Relaxed structures from a DFT study of gaseous Fe(NO); name: nitrosyliron

They can include metastable forms and fragments. An ion may have rearranged or come apart. Learned potentials proposed many of the starting structures.

The neutral form of Fe(NO) (1 Fe, 1 N and 1 O atoms, quartet), relaxed in ωB97X-D3(BJ):
3
pbc="F F F"
Fe 0.903 1.286 0.221
N -0.117 -0.165 -0.027
O -0.785 -1.12 -0.195

The cation of Fe(NO) (1 Fe, 1 N and 1 O atoms, charge +1, triplet), relaxed in ωB97X-D3(BJ):
3
pbc="F F F"
Fe 0.844 1.243 0.24
N -0.105 -0.154 -0.029
O -0.739 -1.088 -0.211

The anion of Fe(NO) (1 Fe, 1 N and 1 O atoms, charge -1, triplet), relaxed in ωB97X-D3(BJ):
3
pbc="F F F"
Fe -0.211 -0.71 -1.428
N 0.026 0.088 0.179
O 0.184 0.622 1.249
